Relaxed structures from a DFT study of the reaction Ru(dmbd)(CO)3 → Ru(dmbd)(CO)2* + CO* (dissociative adsorption; dmbd = 2,3-dimethylbutadiene) on bare Ta(110)

They can include metastable forms and reference structures, such as a clean host or a free molecule. Learned potentials proposed many of the starting structures, and made any amorphous part.

A slab (Ta64), relaxed in r2SCAN+rVV10 with the first 32 atoms held:
64
Lattice="11.4097 0 0 -3.8032 10.7572 0 0 0 27.5" pbc="T T F"
Ta 0.951 1.345 6
Ta 3.803 1.345 6
Ta 6.656 1.345 6
Ta 9.508 1.345 6
Ta 0 4.034 6
Ta 2.852 4.034 6
Ta 5.705 4.034 6
Ta 8.557 4.034 6
Ta -0.951 6.723 6
Ta 1.902 6.723 6
Ta 4.754 6.723 6
Ta 7.606 6.723 6
Ta -1.902 9.412 6
Ta 0.951 9.412 6
Ta 3.803 9.412 6
Ta 6.656 9.412 6
Ta 0 0 8.329
Ta 2.852 0 8.329
Ta 5.705 0 8.329
Ta 8.557 0 8.329
Ta -0.951 2.689 8.329
Ta 1.902 2.689 8.329
Ta 4.754 2.689 8.329
Ta 7.606 2.689 8.329
Ta -1.902 5.379 8.329
Ta 0.951 5.379 8.329
Ta 3.803 5.379 8.329
Ta 6.656 5.379 8.329
Ta -2.852 8.068 8.329
Ta 0 8.068 8.329
Ta 2.852 8.068 8.329
Ta 5.705 8.068 8.329
Ta 0.951 1.344 10.649
Ta 3.803 1.345 10.649
Ta 6.656 1.344 10.65
Ta 2.852 4.034 10.649
Ta 5.705 4.033 10.65
Ta 8.558 4.034 10.65
Ta -0.951 6.723 10.65
Ta 4.754 6.723 10.649
Ta -1.902 9.413 10.65
Ta 0.951 9.412 10.65
Ta 6.656 9.413 10.649
Ta 9.508 1.345 10.65
Ta 0 4.033 10.65
Ta 1.902 6.723 10.65
Ta 7.607 6.723 10.65
Ta 3.803 9.413 10.65
Ta 0.001 -0.001 12.884
Ta 2.852 0.001 12.886
Ta 5.704 -0.001 12.884
Ta 8.557 0.001 12.886
Ta -0.95 2.688 12.886
Ta 1.903 2.689 12.884
Ta 4.754 2.689 12.886
Ta 7.607 2.69 12.884
Ta -1.9 5.379 12.885
Ta 0.951 5.378 12.886
Ta 3.803 5.379 12.884
Ta 6.656 5.376 12.885
Ta -2.852 8.069 12.885
Ta 0 8.067 12.885
Ta 2.854 8.069 12.886
Ta 5.705 8.068 12.884

A slab (C9H10O3RuTa64), relaxed in r2SCAN+rVV10 with the first 32 atoms held:
87
Lattice="11.4097 0 0 -3.8032 10.7572 0 0 0 27.5" pbc="T T F"
Ta 0.951 1.345 6
Ta 3.803 1.345 6
Ta 6.656 1.345 6
Ta 9.508 1.345 6
Ta 0 4.034 6
Ta 2.852 4.034 6
Ta 5.705 4.034 6
Ta 8.557 4.034 6
Ta -0.951 6.723 6
Ta 1.902 6.723 6
Ta 4.754 6.723 6
Ta 7.606 6.723 6
Ta -1.902 9.412 6
Ta 0.951 9.412 6
Ta 3.803 9.412 6
Ta 6.656 9.412 6
Ta 0 0 8.329
Ta 2.852 0 8.329
Ta 5.705 0 8.329
Ta 8.557 0 8.329
Ta -0.951 2.689 8.329
Ta 1.902 2.689 8.329
Ta 4.754 2.689 8.329
Ta 7.606 2.689 8.329
Ta -1.902 5.379 8.329
Ta 0.951 5.379 8.329
Ta 3.803 5.379 8.329
Ta 6.656 5.379 8.329
Ta -2.852 8.068 8.329
Ta 0 8.068 8.329
Ta 2.852 8.068 8.329
Ta 5.705 8.068 8.329
Ta 6.679 1.33 10.616
Ta 9.523 1.333 10.632
Ta -0.013 4.04 10.638
Ta 2.844 4.028 10.639
Ta 5.721 4.029 10.633
Ta 8.563 4.018 10.621
Ta -0.978 6.721 10.623
Ta 4.755 6.727 10.637
Ta 0.954 9.422 10.623
Ta 0.963 1.375 10.675
Ta 3.807 1.352 10.662
Ta 1.877 6.73 10.685
Ta 7.588 6.733 10.656
Ta -1.923 9.444 10.666
Ta 3.797 9.385 10.685
Ta 6.65 9.419 10.662
Ta 2.767 0.115 12.928
Ta 11.363 0.085 12.915
Ta 4.873 2.629 12.871
Ta 7.651 2.644 12.861
Ta -0.924 2.719 12.87
Ta 3.965 5.261 12.862
Ta 6.686 5.33 12.904
Ta 9.434 5.391 12.927
Ta 5.718 8.034 12.894
Ta -0.071 8.134 12.902
Ta 8.424 8.18 12.906
Ta 1.931 10.742 12.909
Ta 4.771 10.707 12.892
Ta 1.945 2.749 12.972
Ta 0.83 5.396 13.032
Ta 2.858 7.933 13.118
O 2.52 4.652 14.326
C 2.536 6.084 14.304
C -0.502 6.467 14.327
O -1.716 7.109 14.293
C 1.424 8.985 14.282
O 0.424 9.948 14.293
Ru 1.141 7.179 15.261
H -0.679 9.096 16.512
C -0.191 8.163 16.771
H 1.732 4.899 16.885
C 1.159 5.813 16.986
H 2.839 9.595 17.032
H 1.247 10.359 16.963
H -0.856 7.378 17.105
H 3.905 7.769 17.212
C 1.156 8.236 17.213
H 0.131 5.675 17.297
H 3.774 6.012 17.325
C 1.879 6.999 17.323
C 1.825 9.561 17.428
C 3.339 6.953 17.661
H 1.877 9.77 18.501
H 3.469 7.013 18.746

A slab (C9H10O3RuTa64), relaxed in r2SCAN+rVV10 with the first 32 atoms held:
87
Lattice="11.4097 0 0 -3.8032 10.7572 0 0 0 27.5" pbc="T T F"
Ta 0.951 1.345 6
Ta 3.803 1.345 6
Ta 6.656 1.345 6
Ta 9.508 1.345 6
Ta 0 4.034 6
Ta 2.852 4.034 6
Ta 5.705 4.034 6
Ta 8.557 4.034 6
Ta -0.951 6.723 6
Ta 1.902 6.723 6
Ta 4.754 6.723 6
Ta 7.606 6.723 6
Ta -1.902 9.412 6
Ta 0.951 9.412 6
Ta 3.803 9.412 6
Ta 6.656 9.412 6
Ta 0 0 8.329
Ta 2.852 0 8.329
Ta 5.705 0 8.329
Ta 8.557 0 8.329
Ta -0.951 2.689 8.329
Ta 1.902 2.689 8.329
Ta 4.754 2.689 8.329
Ta 7.606 2.689 8.329
Ta -1.902 5.379 8.329
Ta 0.951 5.379 8.329
Ta 3.803 5.379 8.329
Ta 6.656 5.379 8.329
Ta -2.852 8.068 8.329
Ta 0 8.068 8.329
Ta 2.852 8.068 8.329
Ta 5.705 8.068 8.329
Ta 0.966 1.335 10.632
Ta 9.525 1.345 10.622
Ta 0.022 4.016 10.616
Ta 5.702 4.031 10.637
Ta 8.568 4.02 10.633
Ta 1.894 6.718 10.623
Ta 7.61 6.734 10.638
Ta 3.796 9.438 10.624
Ta 6.645 9.423 10.637
Ta 3.796 1.348 10.662
Ta 6.641 1.358 10.656
Ta 2.876 4.049 10.685
Ta -0.956 6.718 10.662
Ta 4.739 6.744 10.685
Ta -1.927 9.391 10.675
Ta 0.914 9.422 10.665
Ta 2.756 0.016 12.915
Ta 5.555 0.087 12.906
Ta 8.521 0.065 12.928
Ta -0.893 2.663 12.861
Ta 1.955 2.69 12.892
Ta 4.79 2.687 12.894
Ta 7.663 2.677 12.904
Ta -1.805 5.287 12.871
Ta 6.821 5.266 12.861
Ta 0.975 5.356 12.909
Ta -0.137 8.111 12.928
Ta 2.766 8.114 12.904
Ta 7.587 10.723 12.87
Ta 8.515 8.008 12.972
Ta 5.648 8.177 13.032
Ta 3.932 5.418 13.117
C 5.569 6.338 14.303
C 2.463 6.42 14.282
O 6.913 6.831 14.326
O 1.222 7.043 14.294
C 4.196 9.075 14.329
O 3.185 10.004 14.294
Ru 4.072 7.286 15.261
H 1.658 8.367 16.514
C 2.7 8.213 16.773
H 6.417 7.478 16.888
H 2.343 4.885 17.001
H 1.097 6.138 16.978
C 5.364 7.717 16.989
H 3.222 9.099 17.109
H 4.421 4.478 17.206
C 3.076 6.917 17.211
H 6.038 5.178 17.316
C 4.483 6.644 17.321
H 5.154 8.731 17.304
C 2.048 5.846 17.423
C 5.007 5.28 17.655
H 1.886 5.705 18.496
H 4.995 5.134 18.74

A slab (C9H10O3RuTa64), relaxed in r2SCAN+rVV10 with the first 32 atoms held:
87
Lattice="11.4097 0 0 -3.8032 10.7572 0 0 0 27.5" pbc="T T F"
Ta 0.951 1.345 6
Ta 3.803 1.345 6
Ta 6.656 1.345 6
Ta 9.508 1.345 6
Ta 0 4.034 6
Ta 2.852 4.034 6
Ta 5.705 4.034 6
Ta 8.557 4.034 6
Ta -0.951 6.723 6
Ta 1.902 6.723 6
Ta 4.754 6.723 6
Ta 7.606 6.723 6
Ta -1.902 9.412 6
Ta 0.951 9.412 6
Ta 3.803 9.412 6
Ta 6.656 9.412 6
Ta 0 0 8.329
Ta 2.852 0 8.329
Ta 5.705 0 8.329
Ta 8.557 0 8.329
Ta -0.951 2.689 8.329
Ta 1.902 2.689 8.329
Ta 4.754 2.689 8.329
Ta 7.606 2.689 8.329
Ta -1.902 5.379 8.329
Ta 0.951 5.379 8.329
Ta 3.803 5.379 8.329
Ta 6.656 5.379 8.329
Ta -2.852 8.068 8.329
Ta 0 8.068 8.329
Ta 2.852 8.068 8.329
Ta 5.705 8.068 8.329
Ta 3.808 1.344 10.632
Ta 6.68 1.343 10.638
Ta 9.532 1.336 10.649
Ta 0.965 1.39 10.602
Ta 2.831 4.043 10.606
Ta -0.015 4.062 10.633
Ta 4.731 6.676 10.579
Ta 6.697 9.423 10.593
Ta 5.715 4.011 10.656
Ta 8.555 4.008 10.683
Ta -0.96 6.731 10.666
Ta 7.623 6.697 10.659
Ta 1.888 6.756 10.694
Ta -1.894 9.414 10.693
Ta 0.948 9.417 10.652
Ta 3.833 9.394 10.697
Ta 5.743 7.908 12.792
Ta 0.134 0.072 12.91
Ta 2.881 0.083 12.912
Ta 5.612 0.101 12.885
Ta -0.946 2.68 12.871
Ta 4.678 2.717 12.865
Ta 1.877 2.775 12.874
Ta 6.765 5.234 12.919
Ta -1.867 5.338 12.935
Ta 3.752 5.349 12.909
Ta 0.919 5.438 12.909
Ta -0.058 8.103 12.877
Ta 7.622 2.581 12.986
Ta 8.546 8.045 13.045
Ta 2.867 8.181 13.136
Ta 5 10.676 13.055
C 4.31 7.089 14.246
C 6.538 9.341 14.187
O 7.127 0.707 14.286
O 5.3 6.111 14.252
C 3.294 10.032 14.317
O 7.854 9.486 14.568
Ru 4.729 8.917 15.173
H 9.884 0.292 16.586
H 2.762 7.542 16.693
C 5.321 10.3 16.782
H 7.607 7.825 16.889
C 3.479 8.338 16.864
H 4.42 5.853 17.027
H 6.144 6.235 16.978
C 5.793 8.991 17.139
H 7.859 9.56 17.091
C 4.827 7.947 17.167
H 4.406 10.694 17.209
H 3.057 9.239 17.295
C 5.189 6.516 17.421
C 7.243 8.718 17.398
H 5.257 6.34 18.5
H 7.385 8.565 18.473

A slab (C9H10O3RuTa64), relaxed in r2SCAN+rVV10 with the first 32 atoms held:
87
Lattice="11.4097 0 0 -3.8032 10.7572 0 0 0 27.5" pbc="T T F"
Ta 0.951 1.345 6
Ta 3.803 1.345 6
Ta 6.656 1.345 6
Ta 9.508 1.345 6
Ta 0 4.034 6
Ta 2.852 4.034 6
Ta 5.705 4.034 6
Ta 8.557 4.034 6
Ta -0.951 6.723 6
Ta 1.902 6.723 6
Ta 4.754 6.723 6
Ta 7.606 6.723 6
Ta -1.902 9.412 6
Ta 0.951 9.412 6
Ta 3.803 9.412 6
Ta 6.656 9.412 6
Ta 0 0 8.329
Ta 2.852 0 8.329
Ta 5.705 0 8.329
Ta 8.557 0 8.329
Ta -0.951 2.689 8.329
Ta 1.902 2.689 8.329
Ta 4.754 2.689 8.329
Ta 7.606 2.689 8.329
Ta -1.902 5.379 8.329
Ta 0.951 5.379 8.329
Ta 3.803 5.379 8.329
Ta 6.656 5.379 8.329
Ta -2.852 8.068 8.329
Ta 0 8.068 8.329
Ta 2.852 8.068 8.329
Ta 5.705 8.068 8.329
Ta 3.805 1.346 10.645
Ta 6.655 1.345 10.641
Ta 9.507 1.346 10.648
Ta -0.002 4.034 10.646
Ta 5.704 4.033 10.648
Ta 8.557 4.035 10.642
Ta 7.606 6.721 10.643
Ta 3.803 9.414 10.646
Ta 0.956 1.341 10.651
Ta 2.846 4.041 10.652
Ta -0.946 6.728 10.665
Ta 1.895 6.727 10.656
Ta 4.745 6.725 10.651
Ta -1.895 9.406 10.654
Ta 0.946 9.405 10.668
Ta 6.661 9.41 10.65
Ta 2.846 0.007 12.866
Ta 8.559 0.004 12.894
Ta 11.388 0.017 12.884
Ta 1.899 2.69 12.889
Ta 4.757 2.688 12.891
Ta 7.606 2.69 12.88
Ta 10.455 2.688 12.894
Ta -1.897 5.383 12.865
Ta 0.955 5.37 12.879
Ta 3.821 5.366 12.891
Ta 6.658 5.377 12.886
Ta 2.864 8.066 12.879
Ta 5.698 8.07 12.882
Ta 8.545 8.066 12.868
Ta 1.9 10.754 12.858
Ta 0.001 8.06 13.096
O 0.015 8.143 15.353
H 7.61 8.605 15.831
H 7.389 10.651 16.184
C -0.357 8.717 16.302
H 8.309 7.084 16.408
O 3.409 1.706 16.692
C 7.748 7.97 16.709
C 3.208 0.635 17.035
H 6.753 7.633 17.021
C 11.185 0.184 17.235
H 0.084 1.228 17.302
H 10.148 0.124 17.584
C -2.99 8.675 17.844
Ru -0.997 9.662 17.779
C -3.159 10.072 18.092
H -1.83 6.962 18.424
C -2.081 7.978 18.708
C 0.491 9.54 18.991
C -2.409 10.614 19.192
H 1.384 0.936 19.296
O 1.352 9.425 19.734
H -2.102 8.148 19.777
H -2.359 10.079 20.133

A slab (C9H10O3RuTa64), relaxed in r2SCAN+rVV10 with the first 32 atoms held:
87
Lattice="11.4097 0 0 -3.8032 10.7572 0 0 0 27.5" pbc="T T F"
Ta 0.951 1.345 6
Ta 3.803 1.345 6
Ta 6.656 1.345 6
Ta 9.508 1.345 6
Ta 0 4.034 6
Ta 2.852 4.034 6
Ta 5.705 4.034 6
Ta 8.557 4.034 6
Ta -0.951 6.723 6
Ta 1.902 6.723 6
Ta 4.754 6.723 6
Ta 7.606 6.723 6
Ta -1.902 9.412 6
Ta 0.951 9.412 6
Ta 3.803 9.412 6
Ta 6.656 9.412 6
Ta 0 0 8.329
Ta 2.852 0 8.329
Ta 5.705 0 8.329
Ta 8.557 0 8.329
Ta -0.951 2.689 8.329
Ta 1.902 2.689 8.329
Ta 4.754 2.689 8.329
Ta 7.606 2.689 8.329
Ta -1.902 5.379 8.329
Ta 0.951 5.379 8.329
Ta 3.803 5.379 8.329
Ta 6.656 5.379 8.329
Ta -2.852 8.068 8.329
Ta 0 8.068 8.329
Ta 2.852 8.068 8.329
Ta 5.705 8.068 8.329
Ta 6.661 1.358 10.643
Ta 9.51 1.352 10.628
Ta -0.011 4.008 10.626
Ta 2.837 4.022 10.632
Ta 5.701 4.037 10.642
Ta -0.964 6.695 10.62
Ta 0.97 9.44 10.614
Ta 3.824 9.437 10.634
Ta 6.658 9.411 10.64
Ta 0.948 1.333 10.661
Ta 3.794 1.357 10.656
Ta 8.553 4.038 10.653
Ta 1.902 6.719 10.674
Ta 4.76 6.735 10.661
Ta 7.602 6.725 10.687
Ta -1.914 9.413 10.652
Ta 2.75 0.036 12.916
Ta 8.544 0.055 12.883
Ta 1.941 2.644 12.895
Ta -0.935 2.667 12.89
Ta 4.79 2.715 12.885
Ta 7.626 2.705 12.891
Ta 0.942 5.244 12.924
Ta 3.764 5.346 12.943
Ta 6.615 5.341 12.936
Ta -2.856 8.105 12.93
Ta 0.01 8.067 12.864
Ta 7.526 10.741 12.912
Ta 5.669 0.027 12.952
Ta -1.88 5.362 12.976
Ta 5.749 8.103 12.974
Ta 2.907 8.183 12.968
C -0.258 6.395 14.246
C 4.135 7.104 14.194
O -1.455 7.103 14.339
C 1.423 8.975 14.273
O 0.338 9.831 14.321
O 5.247 6.36 14.409
Ru 1.585 7.023 15.042
H 2.193 4.318 16.166
C 1.671 5.232 16.419
H 0.619 5.105 16.641
H 4.283 5.232 16.69
C 0.45 7.67 16.75
H 0.012 8.662 16.714
C 2.438 6.282 16.977
H -0.253 6.884 17.003
H 4.507 6.941 17.08
C 1.825 7.571 17.132
H 3.581 8.842 17.096
C 3.891 6.065 17.272
H 2.05 9.686 17.327
C 2.601 8.778 17.57
H 3.995 5.807 18.331
H 2.754 8.757 18.654

A slab (C9H10O3RuTa64), relaxed in r2SCAN+rVV10 with the first 32 atoms held:
87
Lattice="11.4097 0 0 -3.8032 10.7572 0 0 0 27.5" pbc="T T F"
Ta 0.951 1.345 6
Ta 3.803 1.345 6
Ta 6.656 1.345 6
Ta 9.508 1.345 6
Ta 0 4.034 6
Ta 2.852 4.034 6
Ta 5.705 4.034 6
Ta 8.557 4.034 6
Ta -0.951 6.723 6
Ta 1.902 6.723 6
Ta 4.754 6.723 6
Ta 7.606 6.723 6
Ta -1.902 9.412 6
Ta 0.951 9.412 6
Ta 3.803 9.412 6
Ta 6.656 9.412 6
Ta 0 0 8.329
Ta 2.852 0 8.329
Ta 5.705 0 8.329
Ta 8.557 0 8.329
Ta -0.951 2.689 8.329
Ta 1.902 2.689 8.329
Ta 4.754 2.689 8.329
Ta 7.606 2.689 8.329
Ta -1.902 5.379 8.329
Ta 0.951 5.379 8.329
Ta 3.803 5.379 8.329
Ta 6.656 5.379 8.329
Ta -2.852 8.068 8.329
Ta 0 8.068 8.329
Ta 2.852 8.068 8.329
Ta 5.705 8.068 8.329
Ta 6.653 1.347 10.639
Ta 9.514 1.35 10.627
Ta -0.021 4.016 10.626
Ta 2.83 4.012 10.619
Ta -0.958 6.705 10.632
Ta 4.773 6.75 10.614
Ta -1.898 9.41 10.642
Ta 3.818 9.439 10.634
Ta 6.665 9.422 10.643
Ta 0.955 1.343 10.652
Ta 3.806 1.341 10.687
Ta 5.71 4.022 10.653
Ta 8.547 4.028 10.661
Ta 1.897 6.722 10.674
Ta 7.621 6.719 10.656
Ta 0.959 9.422 10.661
Ta 0.007 0.025 12.891
Ta 8.613 0.006 12.881
Ta 7.62 2.609 12.912
Ta 4.791 2.698 12.93
Ta 10.433 2.698 12.89
Ta 0.829 5.325 12.925
Ta 6.724 5.294 12.916
Ta 3.8 5.386 12.864
Ta 9.453 5.401 12.896
Ta -0.019 8.02 12.944
Ta -2.841 8.111 12.886
Ta -0.974 10.706 12.936
Ta 5.723 0.054 12.973
Ta 1.878 2.703 12.975
Ta 5.741 8.043 12.953
Ta 2.94 8.156 12.971
C 2.313 4.574 14.247
C 1.515 8.96 14.192
O 3.381 3.683 14.337
O 5.353 6.285 14.322
C 4.183 7.02 14.273
O 0.442 9.757 14.409
Ru 2.292 6.516 15.045
H -0.458 6.186 16.174
C 0.578 6 16.426
H 0.811 4.967 16.651
H 4.366 5.586 16.716
H -0.291 8.467 16.687
C 3.286 5.666 16.752
H 2.781 4.741 17.008
C 1.312 7.075 16.981
C 2.732 6.929 17.134
H 3.357 9.003 17.072
H 1.247 9.245 17.083
C 0.624 8.373 17.272
H 4.652 7.84 17.351
C 3.609 8.066 17.569
H 0.342 8.385 18.33
H 3.517 8.224 18.649

A slab (C9H10O3RuTa64), relaxed in r2SCAN+rVV10 with the first 32 atoms held:
87
Lattice="11.4097 0 0 -3.8032 10.7572 0 0 0 27.5" pbc="T T F"
Ta 0.951 1.345 6
Ta 3.803 1.345 6
Ta 6.656 1.345 6
Ta 9.508 1.345 6
Ta 0 4.034 6
Ta 2.852 4.034 6
Ta 5.705 4.034 6
Ta 8.557 4.034 6
Ta -0.951 6.723 6
Ta 1.902 6.723 6
Ta 4.754 6.723 6
Ta 7.606 6.723 6
Ta -1.902 9.412 6
Ta 0.951 9.412 6
Ta 3.803 9.412 6
Ta 6.656 9.412 6
Ta 0 0 8.329
Ta 2.852 0 8.329
Ta 5.705 0 8.329
Ta 8.557 0 8.329
Ta -0.951 2.689 8.329
Ta 1.902 2.689 8.329
Ta 4.754 2.689 8.329
Ta 7.606 2.689 8.329
Ta -1.902 5.379 8.329
Ta 0.951 5.379 8.329
Ta 3.803 5.379 8.329
Ta 6.656 5.379 8.329
Ta -2.852 8.068 8.329
Ta 0 8.068 8.329
Ta 2.852 8.068 8.329
Ta 5.705 8.068 8.329
Ta 0.951 1.339 10.632
Ta 3.797 1.319 10.613
Ta 6.664 1.372 10.605
Ta 9.515 1.381 10.62
Ta -0.044 4.029 10.61
Ta 2.789 3.967 10.555
Ta 8.534 4.068 10.623
Ta -1.876 9.417 10.648
Ta 0.976 9.372 10.631
Ta 6.7 9.476 10.614
Ta 5.66 4.036 10.678
Ta -0.946 6.721 10.654
Ta 1.917 6.689 10.729
Ta 4.742 6.724 10.741
Ta 7.594 6.763 10.663
Ta 3.841 9.42 10.699
Ta 0.104 0.039 12.934
Ta 2.856 0.04 12.924
Ta 5.732 0.006 12.883
Ta 4.674 2.588 12.906
Ta 1.816 2.676 12.905
Ta 10.436 2.714 12.908
Ta 7.614 2.758 12.935
Ta 3.571 5.018 12.906
Ta 0.759 5.343 12.918
Ta 9.466 5.351 12.894
Ta 6.553 5.503 12.901
Ta -2.766 8.073 12.897
Ta 8.665 0.135 12.95
Ta 0.063 8.09 12.968
Ta 5.915 8.34 12.99
Ta 2.99 7.998 13.102
C 4.842 6.666 13.644
C 7.189 0.969 14.247
O 6.131 1.848 14.343
C 1.668 9.104 14.322
O 3.657 6.431 14.382
O 0.466 9.788 14.356
Ru 3.461 9.856 15.059
H 4.576 7.526 16.386
C 3.949 8.376 16.622
H 6.553 8.781 16.565
H 6.541 10.545 16.641
H 5.631 0.783 16.717
H 9.144 1.517 16.711
C 2.41 10.631 16.816
C 4.611 9.594 16.948
H 7.52 2.154 16.982
C 7.614 0.017 17.053
H 2.989 8.12 17.057
C 6.105 9.641 17.064
H 1.86 9.785 17.209
C 8.221 1.371 17.272
H 6.385 9.596 18.122
H 8.449 1.505 18.334

A slab (C9H10O3RuTa64), relaxed in r2SCAN+rVV10 with the first 32 atoms held:
87
Lattice="11.4097 0 0 -3.8032 10.7572 0 0 0 27.5" pbc="T T F"
Ta 0.951 1.345 6
Ta 3.803 1.345 6
Ta 6.656 1.345 6
Ta 9.508 1.345 6
Ta 0 4.034 6
Ta 2.852 4.034 6
Ta 5.705 4.034 6
Ta 8.557 4.034 6
Ta -0.951 6.723 6
Ta 1.902 6.723 6
Ta 4.754 6.723 6
Ta 7.606 6.723 6
Ta -1.902 9.412 6
Ta 0.951 9.412 6
Ta 3.803 9.412 6
Ta 6.656 9.412 6
Ta 0 0 8.329
Ta 2.852 0 8.329
Ta 5.705 0 8.329
Ta 8.557 0 8.329
Ta -0.951 2.689 8.329
Ta 1.902 2.689 8.329
Ta 4.754 2.689 8.329
Ta 7.606 2.689 8.329
Ta -1.902 5.379 8.329
Ta 0.951 5.379 8.329
Ta 3.803 5.379 8.329
Ta 6.656 5.379 8.329
Ta -2.852 8.068 8.329
Ta 0 8.068 8.329
Ta 2.852 8.068 8.329
Ta 5.705 8.068 8.329
Ta 0.936 1.315 10.613
Ta 9.495 1.356 10.632
Ta 5.733 4.049 10.632
Ta 8.563 4.032 10.641
Ta 2.873 4.061 10.61
Ta -0.948 6.716 10.64
Ta 1.886 6.734 10.631
Ta 4.77 6.728 10.642
Ta 7.612 6.72 10.643
Ta -1.905 9.382 10.631
Ta 6.658 9.398 10.645
Ta 3.799 1.344 10.664
Ta 6.651 1.35 10.692
Ta -0.012 4.039 10.678
Ta 0.948 9.416 10.695
Ta 3.8 9.418 10.654
Ta 8.541 0.042 12.929
Ta 1.889 2.704 12.859
Ta 7.639 2.725 12.921
Ta 10.374 2.689 12.93
Ta 4.831 2.756 12.915
Ta 3.858 5.356 12.945
Ta 6.697 5.38 12.909
Ta 9.488 5.39 12.891
Ta 0.914 5.458 12.92
Ta -0.025 8.015 12.911
Ta 5.741 8.038 12.926
Ta 8.565 8.029 12.904
Ta 2.804 8.08 12.925
Ta -3.755 10.72 12.944
Ta -0.973 10.666 12.93
Ta 5.681 0.03 13.134
C 3.367 3.572 14.238
C 3.258 9.8 14.222
C 1.59 1.015 14.251
O 0.399 1.726 14.312
O 2.303 4.467 14.306
O 4.365 9.018 14.32
Ru 3.414 1.643 14.977
H 0.632 9.934 16.212
C 3.82 0.035 16.453
H 6.446 0.362 16.567
H 6.477 2.12 16.73
H 1.781 3.251 16.722
C 2.338 2.322 16.772
H 5.306 3.883 16.804
H -0.962 10.546 16.849
C 4.508 1.216 16.87
C 3.734 2.408 17.035
C 5.992 1.209 17.079
H 1.76 1.465 17.096
H 3.697 4.545 17.114
C 4.377 3.726 17.351
H 6.198 1.11 18.151
H 4.604 3.779 18.421
